Cubic Hf7AlN2 from first principles

Hf7AlN2 was built from Ti7GaN2 (Fm-3m; itself a constructed crystal) by replacing Ga by Al, then replacing Ti by Hf.

How was it computed?
We optimised the atoms and lattice with plane-wave r2SCAN in our DFT code, keeping the symmetry. For comparison we relaxed it with the hybrid HSE06 (our DFT code), PBEsol (our DFT code) and the machine-learned potential PET-MAD-S 1.6.

Computing times, on virtual CPUs of a shared AMD EPYC server
Method | k-points | One run
r2SCAN (our DFT code) | 7×7×7 | 56 s on 1 CPU
r2SCAN (VASP) | 7×7×7 | not given
PBEsol (our DFT code) | 7×7×7 | 43 s on 1 CPU
revTPSS (VASP) | 7×7×7 | not given
HSE06 (our DFT code) | 7×7×7 | 44 s on 16 CPUs
PET-MAD-S 1.6 | n/a | 2.5 s on 1 CPU
One run is the wall time to compute the 10-atom cell from scratch, at fixed geometry with those k-points, plus any analysis of its bands, orbitals and charges, which differs between methods.

HSE06 tends to make a metal's bands too wide and its moments too large, so a GGA is often nearer to measurement. The density of states is a broadened average over interpolated bands, and can be 20% or more from the value at the Fermi level itself.

What does the calculation predict?
Property | r2SCAN | HSE06 | PBEsol | PET-MAD-S 1.6
Formation energy (eV/atom) | −0.828 | −0.769 | −0.827 | −0.882
Volume per atom (Å³) | 17.63 | 17.74 | 17.28 | 17.54
Bulk modulus (GPa) | 160 | 158 | 162 | 138
Density of states at E_F (states/eV per atom) | 0.82 | 0.75 | 0.82 | n/a
Shear modulus (GPa) | 72 | 63 | 77 | 80
Debye temperature from elasticity (K) | 310 | 290 | 318 | 324
Highest phonon at Γ (cm⁻¹) | n/a | 520 | 536 | 560

It has no band gap in r2SCAN, and the states at the Fermi level are mainly Hf d. It has none in HSE06 either.

What is known of its stability?
At 0 K, PBEsol finds no imaginary vibration at the zone centre.

Where are the atoms?
The crystal is cubic (Fm-3m). Its primitive cell in extended XYZ format, in Å:
10
Lattice="0 4.4508 4.4508 4.4508 0 4.4508 4.4508 4.4508 0" pbc="T T T"
N 2.225 2.225 2.225
N 6.676 6.676 6.676
Hf 0 0 0
Hf 0 2.225 2.225
Hf 2.225 4.451 2.225
Hf 4.451 2.225 2.225
Hf 2.225 0 2.225
Hf 2.225 2.225 4.451
Hf 2.225 2.225 0
Al 4.451 4.451 4.451